Relaxed structures from a DFT study of GaMe3 adsorbed on 4H-SiC(0001), with one OH on each top Si atom

They can include metastable forms and reference structures, such as a clean host or a free molecule. Learned potentials proposed many of the starting structures, and made any amorphous part.

A slab (C51GaH33O12Si48), relaxed in r2SCAN+rVV10 with the first 36 atoms held:
145
Lattice="10.6518 0 0 -5.3259 9.2248 0 0 0 32" pbc="T T F"
H 0 0 5
H 5.326 0 5
H 2.663 1.538 5
H 7.989 1.538 5
H 0 3.075 5
H 5.326 3.075 5
H -2.663 4.613 5
H 2.663 4.613 5
H 0 6.15 5
H 5.326 6.15 5
H -2.663 7.688 5
H 2.663 7.688 5
C 0 0 6.098
C 5.326 0 6.098
C 2.663 1.537 6.098
C 7.989 1.537 6.098
C 0 3.075 6.098
C 5.326 3.075 6.098
C -2.663 4.612 6.098
C 2.663 4.612 6.098
C 0 6.15 6.098
C 5.326 6.15 6.098
C -2.663 7.687 6.098
C 2.663 7.687 6.098
Si 3.551 0 6.729
Si 8.877 0 6.729
Si 0.888 1.537 6.729
Si 6.213 1.537 6.729
Si -1.775 3.075 6.729
Si 3.551 3.075 6.729
Si 0.888 4.612 6.729
Si 6.213 4.612 6.729
Si -1.775 6.15 6.729
Si 3.551 6.15 6.729
Si -4.438 7.687 6.729
Si 0.888 7.687 6.729
C 3.551 0 8.617
C 8.877 0.002 8.617
C 0.888 1.536 8.616
C 6.214 1.536 8.617
C -1.775 3.076 8.617
C 3.552 3.076 8.617
C 0.888 4.611 8.616
C 6.214 4.611 8.617
C -1.776 6.15 8.617
C 3.551 6.151 8.617
C -4.438 7.686 8.617
C 0.888 7.686 8.617
Si 2.664 1.538 9.246
Si 7.989 1.54 9.248
Si 0.001 3.074 9.245
Si 5.327 3.073 9.247
Si -2.664 4.613 9.248
Si 2.664 4.614 9.245
Si 0 6.148 9.245
Si 5.326 6.148 9.247
Si -2.663 7.688 9.246
Si 2.663 7.689 9.245
Si -5.325 9.223 9.245
Si 0 9.223 9.246
C 2.665 1.541 11.129
C 7.989 1.543 11.133
C 0.001 3.071 11.126
C 5.327 3.07 11.132
C -2.664 4.615 11.134
C 2.664 4.617 11.128
C 0 6.145 11.127
C 5.326 6.145 11.13
C -2.663 7.69 11.129
C 2.663 7.692 11.127
C 0 9.22 11.13
C 5.327 9.22 11.127
Si 1.776 0.005 11.763
Si 7.102 0.005 11.764
Si -0.885 1.532 11.761
Si 4.44 1.532 11.765
Si 1.776 3.081 11.761
Si 7.1 3.08 11.774
Si -0.887 4.605 11.763
Si 4.439 4.605 11.765
Si -3.55 6.155 11.767
Si 1.775 6.156 11.76
Si -0.888 7.68 11.763
Si 4.438 7.682 11.763
C -0.878 1.522 13.648
C 1.78 6.166 13.649
C 1.782 0.015 13.654
C 7.107 0.014 13.656
C 4.446 1.522 13.658
C 1.782 3.091 13.65
C 7.105 3.089 13.677
C -0.881 4.595 13.653
C 4.444 4.594 13.657
C -3.546 6.165 13.659
C -0.883 7.669 13.655
C 4.443 7.673 13.653
Si 8.009 1.549 14.264
Si 2.674 1.556 14.257
Si 0.014 3.055 14.263
Si 5.335 3.057 14.28
Si -2.647 4.633 14.271
Si 2.672 4.633 14.259
Si 0.013 6.129 14.262
Si 5.335 6.133 14.262
Si -2.651 7.706 14.267
Si 2.675 7.703 14.264
Si -5.313 9.206 14.264
Si 0.012 9.203 14.262
O 2.793 1.634 15.905
O 8.187 1.585 15.901
O 0.126 2.981 15.909
O 5.352 2.968 15.949
O -2.517 4.704 15.914
O 2.762 4.712 15.906
O 0.124 6.056 15.91
O 5.429 6.058 15.907
O -2.543 7.781 15.915
O 2.782 7.76 15.912
O -5.195 9.13 15.91
O 0.121 9.129 15.91
H 2.011 2.009 16.34
H -0.668 2.612 16.326
H 4.512 2.574 16.26
H 1.958 5.073 16.312
H -0.672 5.687 16.326
H 4.622 5.718 16.324
H -3.344 8.133 16.334
H 1.971 8.074 16.34
H -0.682 8.781 16.331
H 4.649 8.806 16.337
H 7.398 1.722 16.443
H 7.369 5.079 16.375
H 6.55 0.697 18.115
H 3.332 3.72 18.169
H 6.27 5.741 18.231
H 3.547 1.992 18.505
Ga 5.843 3.175 18.502
H 7.986 1.654 18.562
H 7.79 4.884 18.574
C 6.914 1.532 18.717
C 3.902 2.995 18.751
C 6.72 4.913 18.781
H 6.772 1.24 19.764
H 3.678 3.172 19.808
H 6.603 5.145 19.846

A slab (C51GaH33O12Si48), relaxed in r2SCAN+rVV10 with the first 36 atoms held:
145
Lattice="10.6518 0 0 -5.3259 9.2248 0 0 0 32" pbc="T T F"
H 0 0 5
H 5.326 0 5
H 2.663 1.538 5
H 7.989 1.538 5
H 0 3.075 5
H 5.326 3.075 5
H -2.663 4.613 5
H 2.663 4.613 5
H 0 6.15 5
H 5.326 6.15 5
H -2.663 7.688 5
H 2.663 7.688 5
C 0 0 6.098
C 5.326 0 6.098
C 2.663 1.537 6.098
C 7.989 1.537 6.098
C 0 3.075 6.098
C 5.326 3.075 6.098
C -2.663 4.612 6.098
C 2.663 4.612 6.098
C 0 6.15 6.098
C 5.326 6.15 6.098
C -2.663 7.687 6.098
C 2.663 7.687 6.098
Si 3.551 0 6.729
Si 8.877 0 6.729
Si 0.888 1.537 6.729
Si 6.213 1.537 6.729
Si -1.775 3.075 6.729
Si 3.551 3.075 6.729
Si 0.888 4.612 6.729
Si 6.213 4.612 6.729
Si -1.775 6.15 6.729
Si 3.551 6.15 6.729
Si -4.438 7.687 6.729
Si 0.888 7.687 6.729
C 3.551 0.001 8.616
C 8.877 0.001 8.617
C 0.887 1.537 8.617
C 6.214 1.536 8.617
C -1.775 3.076 8.617
C 3.551 3.076 8.616
C 0.888 4.611 8.617
C 6.214 4.611 8.617
C -1.775 6.151 8.617
C 3.552 6.151 8.616
C -4.438 7.686 8.617
C 0.888 7.685 8.617
Si 2.663 1.539 9.245
Si 7.989 1.539 9.246
Si 0 3.074 9.248
Si 5.327 3.073 9.245
Si -2.662 4.614 9.247
Si 2.664 4.613 9.245
Si 0 6.147 9.248
Si 5.327 6.148 9.246
Si -2.663 7.689 9.246
Si 2.664 7.688 9.245
Si -5.326 9.223 9.246
Si 0 9.222 9.245
C 2.663 1.541 11.127
C 7.989 1.542 11.13
C -0.001 3.072 11.133
C 5.327 3.07 11.128
C -2.662 4.616 11.132
C 2.664 4.616 11.126
C 0 6.144 11.133
C 5.328 6.146 11.129
C -2.663 7.691 11.13
C 2.664 7.691 11.127
C 0 9.219 11.127
C 5.326 9.221 11.129
Si 1.775 0.006 11.763
Si 7.101 0.005 11.762
Si 4.438 1.53 11.76
Si 9.764 1.531 11.767
Si 1.776 3.081 11.763
Si 7.102 3.081 11.765
Si -0.889 4.606 11.773
Si 4.439 4.606 11.761
Si -3.549 6.155 11.766
Si 1.778 6.155 11.761
Si -0.887 7.681 11.764
Si 4.439 7.681 11.763
C 4.443 1.52 13.649
C 1.785 6.164 13.649
C 1.78 0.017 13.655
C 7.106 0.014 13.652
C 9.769 1.521 13.659
C 1.782 3.091 13.653
C 7.107 3.092 13.657
C -0.884 4.598 13.677
C 4.445 4.595 13.65
C -3.542 6.164 13.659
C -0.882 7.672 13.656
C 4.445 7.671 13.654
Si 2.676 1.557 14.262
Si 7.998 1.554 14.262
Si 0.016 3.053 14.271
Si 5.335 3.053 14.259
Si -2.654 4.629 14.28
Si 2.677 4.631 14.263
Si 0.02 6.137 14.264
Si 5.337 6.13 14.258
Si -2.651 7.708 14.262
Si 2.676 7.705 14.264
Si -5.314 9.205 14.267
Si 0.012 9.208 14.264
O 2.786 1.631 15.91
O 8.091 1.628 15.906
O 0.146 2.983 15.914
O 5.425 2.973 15.905
O -2.636 4.716 15.948
O 2.789 4.705 15.909
O 0.196 6.1 15.901
O 5.456 6.051 15.906
O -2.542 7.782 15.91
O 2.793 7.782 15.91
O -5.206 9.13 15.915
O 0.119 9.15 15.912
H 1.991 2 16.326
H 7.284 1.967 16.324
H 4.621 2.611 16.311
H 1.995 5.074 16.327
H 7.177 5.111 16.262
H 4.674 5.675 16.34
H -3.344 8.131 16.331
H 1.986 8.106 16.337
H -0.691 8.833 16.339
H 4.645 8.777 16.334
H -0.618 2.606 16.375
H -0.593 5.958 16.442
H -1.457 6.968 18.116
H 8.956 1.924 18.223
H 6.004 3.921 18.161
Ga -2.144 4.485 18.503
H 6.2 5.646 18.521
H -0.182 2.791 18.572
H -0.014 6.023 18.563
C -1.087 6.136 18.72
C -1.253 2.752 18.777
C 6.565 4.644 18.754
H -1.369 2.517 19.84
H 6.342 4.449 19.808
H -1.231 6.428 19.766

A slab (C51GaH33O12Si48), relaxed in r2SCAN+rVV10 with the first 36 atoms held:
145
Lattice="10.6518 0 0 -5.3259 9.2248 0 0 0 32" pbc="T T F"
H 0 0 5
H 5.326 0 5
H 2.663 1.538 5
H 7.989 1.538 5
H 0 3.075 5
H 5.326 3.075 5
H -2.663 4.613 5
H 2.663 4.613 5
H 0 6.15 5
H 5.326 6.15 5
H -2.663 7.688 5
H 2.663 7.688 5
C 0 0 6.098
C 5.326 0 6.098
C 2.663 1.537 6.098
C 7.989 1.537 6.098
C 0 3.075 6.098
C 5.326 3.075 6.098
C -2.663 4.612 6.098
C 2.663 4.612 6.098
C 0 6.15 6.098
C 5.326 6.15 6.098
C -2.663 7.687 6.098
C 2.663 7.687 6.098
Si 3.551 0 6.729
Si 8.877 0 6.729
Si 0.888 1.537 6.729
Si 6.213 1.537 6.729
Si -1.775 3.075 6.729
Si 3.551 3.075 6.729
Si 0.888 4.612 6.729
Si 6.213 4.612 6.729
Si -1.775 6.15 6.729
Si 3.551 6.15 6.729
Si -4.438 7.687 6.729
Si 0.888 7.687 6.729
C 3.551 0.001 8.617
C 8.877 0.001 8.616
C 0.888 1.537 8.617
C 6.214 1.536 8.617
C -1.775 3.076 8.617
C 3.551 3.076 8.617
C 0.888 4.611 8.617
C 6.214 4.611 8.617
C -1.775 6.151 8.617
C 3.552 6.151 8.617
C -4.438 7.686 8.616
C 0.887 7.685 8.617
Si 2.663 1.539 9.246
Si 7.989 1.539 9.246
Si 0 3.075 9.248
Si 5.327 3.073 9.246
Si -2.662 4.614 9.247
Si 2.664 4.614 9.245
Si 0 6.147 9.248
Si 5.327 6.148 9.246
Si -2.662 7.689 9.246
Si 2.663 7.689 9.245
Si -5.325 9.223 9.244
Si 0 9.223 9.246
C 2.663 1.542 11.129
C 7.989 1.542 11.129
C 0 3.073 11.132
C 5.327 3.07 11.129
C -2.662 4.616 11.132
C 2.664 4.616 11.127
C -0.001 6.144 11.133
C 5.328 6.145 11.129
C -2.662 7.691 11.13
C 2.663 7.691 11.126
C -5.324 9.22 11.126
C 0 9.22 11.129
Si 1.776 0.006 11.763
Si 7.101 0.005 11.762
Si 4.439 1.531 11.764
Si 9.767 1.53 11.76
Si 1.776 3.082 11.765
Si 7.101 3.081 11.766
Si -0.89 4.606 11.774
Si 4.439 4.605 11.762
Si -3.548 6.155 11.765
Si 1.777 6.155 11.762
Si -0.887 7.681 11.765
Si 4.439 7.682 11.76
C 9.773 1.519 13.647
C 4.444 7.672 13.649
C 1.782 0.016 13.655
C 7.107 0.015 13.653
C 4.444 1.521 13.655
C 1.781 3.093 13.657
C 7.107 3.09 13.659
C -0.887 4.595 13.678
C 4.444 4.595 13.652
C -3.542 6.164 13.658
C 1.783 6.166 13.65
C -0.881 7.672 13.657
Si 2.676 1.557 14.265
Si 8.005 1.553 14.253
Si 0.014 3.049 14.268
Si 5.336 3.055 14.269
Si -2.659 4.627 14.282
Si 2.676 4.633 14.266
Si 0.017 6.135 14.265
Si 5.335 6.132 14.252
Si -2.649 7.708 14.265
Si 2.676 7.706 14.262
Si -5.313 9.204 14.262
Si 0.014 9.208 14.266
O 2.781 1.63 15.913
O 8.152 1.623 15.893
O 0.111 2.957 15.916
O 5.431 2.987 15.915
O 2.784 4.71 15.913
O 0.173 6.085 15.906
O 5.455 6.068 15.898
O -2.542 7.781 15.913
O 2.793 7.777 15.909
O -5.208 9.128 15.91
O 0.125 9.143 15.913
O -2.658 4.723 15.953
H 7.188 5.196 16.245
H 1.984 1.995 16.328
H -0.659 2.523 16.317
H 4.63 2.629 16.328
H 2.001 5.106 16.329
H 4.671 5.706 16.339
H -3.338 8.15 16.328
H 1.993 8.118 16.337
H -0.677 8.802 16.338
H 4.648 8.758 16.325
H 7.37 1.938 16.371
H -0.591 5.777 16.412
H 0.175 4.356 18.096
H -3.708 6.556 18.227
H 6.868 2.139 18.393
H 8.599 1.732 18.464
Ga -2.394 4.331 18.504
H 5.823 5.214 18.532
H -0.37 5.984 18.563
C -0.526 4.915 18.716
C 7.837 2.433 18.805
C 6.803 5.626 18.778
H -0.269 4.704 19.76
H 6.794 5.879 19.843
H 7.755 2.321 19.892

A slab (C51GaH33O12Si48), relaxed in r2SCAN+rVV10 with the first 36 atoms held:
145
Lattice="10.6518 0 0 -5.3259 9.2248 0 0 0 32" pbc="T T F"
H 0 0 5
H 5.326 0 5
H 2.663 1.538 5
H 7.989 1.538 5
H 0 3.075 5
H 5.326 3.075 5
H -2.663 4.613 5
H 2.663 4.613 5
H 0 6.15 5
H 5.326 6.15 5
H -2.663 7.688 5
H 2.663 7.688 5
C 0 0 6.098
C 5.326 0 6.098
C 2.663 1.537 6.098
C 7.989 1.537 6.098
C 0 3.075 6.098
C 5.326 3.075 6.098
C -2.663 4.612 6.098
C 2.663 4.612 6.098
C 0 6.15 6.098
C 5.326 6.15 6.098
C -2.663 7.687 6.098
C 2.663 7.687 6.098
Si 3.551 0 6.729
Si 8.877 0 6.729
Si 0.888 1.537 6.729
Si 6.213 1.537 6.729
Si -1.775 3.075 6.729
Si 3.551 3.075 6.729
Si 0.888 4.612 6.729
Si 6.213 4.612 6.729
Si -1.775 6.15 6.729
Si 3.551 6.15 6.729
Si -4.438 7.687 6.729
Si 0.888 7.687 6.729
C 3.551 0.001 8.617
C 8.877 0.001 8.616
C 0.888 1.537 8.617
C 6.214 1.536 8.617
C -1.775 3.076 8.617
C 3.551 3.076 8.617
C 0.888 4.611 8.617
C 6.214 4.611 8.617
C -1.775 6.151 8.617
C 3.551 6.151 8.617
C -4.438 7.686 8.616
C 0.887 7.685 8.617
Si 2.663 1.539 9.246
Si 7.989 1.539 9.246
Si 0 3.075 9.247
Si 5.327 3.073 9.246
Si -2.662 4.614 9.247
Si 2.663 4.614 9.245
Si -0.001 6.147 9.248
Si 5.327 6.148 9.246
Si -2.663 7.689 9.246
Si 2.663 7.689 9.245
Si -5.325 9.223 9.244
Si 0 9.223 9.246
C 2.663 1.542 11.129
C 7.989 1.542 11.129
C 0 3.073 11.132
C 5.327 3.07 11.129
C -2.662 4.616 11.132
C 2.664 4.616 11.127
C -0.001 6.144 11.133
C 5.327 6.145 11.129
C -2.662 7.691 11.13
C 2.663 7.691 11.126
C 0 9.22 11.129
C 5.327 9.22 11.126
Si 1.776 0.006 11.763
Si 7.101 0.005 11.762
Si 4.439 1.531 11.764
Si 9.766 1.53 11.76
Si 1.776 3.082 11.765
Si 7.101 3.081 11.766
Si -0.89 4.606 11.774
Si 4.438 4.605 11.762
Si -3.548 6.155 11.765
Si 1.777 6.155 11.762
Si -0.887 7.681 11.765
Si 4.438 7.682 11.76
C 9.773 1.519 13.646
C 4.443 7.672 13.649
C 1.781 0.017 13.654
C 7.106 0.015 13.653
C 4.443 1.521 13.655
C 1.781 3.093 13.656
C 7.106 3.09 13.66
C -0.887 4.595 13.678
C 4.444 4.595 13.652
C -3.543 6.165 13.658
C 1.782 6.166 13.651
C -0.881 7.672 13.657
Si 2.675 1.557 14.265
Si 8.005 1.554 14.254
Si 0.013 3.049 14.267
Si 5.336 3.055 14.269
Si -2.659 4.628 14.282
Si 2.676 4.633 14.266
Si 0.016 6.135 14.266
Si 5.335 6.132 14.252
Si -2.649 7.709 14.264
Si 2.676 7.706 14.263
Si -5.313 9.204 14.262
Si 0.013 9.208 14.266
O 2.78 1.63 15.913
O 8.154 1.623 15.894
O 0.111 2.956 15.914
O 5.428 2.989 15.915
O 2.783 4.709 15.913
O 0.17 6.085 15.907
O 5.453 6.067 15.898
O -2.543 7.784 15.912
O 2.791 7.777 15.909
O -5.208 9.129 15.91
O 0.125 9.142 15.913
O -2.658 4.724 15.952
H 7.188 5.197 16.246
H 1.983 1.996 16.328
H -0.659 2.521 16.315
H 4.628 2.628 16.327
H 2 5.103 16.33
H 4.67 5.7 16.337
H 1.99 8.117 16.337
H -3.338 8.156 16.325
H -0.678 8.802 16.338
H 4.65 8.759 16.325
H 7.373 1.937 16.374
H -0.594 5.773 16.41
H 0.163 4.3 18.086
H -3.639 6.609 18.221
H 6.797 2.203 18.362
H 8.511 1.739 18.48
Ga -2.401 4.346 18.519
H 5.847 5.314 18.557
H -0.331 5.937 18.577
C -0.515 4.871 18.721
C 7.762 2.462 18.804
C 6.844 5.692 18.787
H -0.251 4.64 19.759
H 6.855 5.962 19.848
H 7.645 2.346 19.887

The free adsorbate (C3GaH9), relaxed in r2SCAN+rVV10:
13
C3GaH9
Ga 0.004 0.001 0
C -1.952 0.118 -0.018
H -2.384 -0.513 0.763
H -2.332 -0.264 -0.97
H -2.322 1.135 0.111
C 1.083 1.638 -0.015
H 0.911 2.184 -0.948
H 2.152 1.448 0.076
H 0.777 2.306 0.794
C 0.874 -1.755 0.033
H 1.283 -1.934 1.032
H 0.19 -2.572 -0.198
H 1.716 -1.792 -0.66
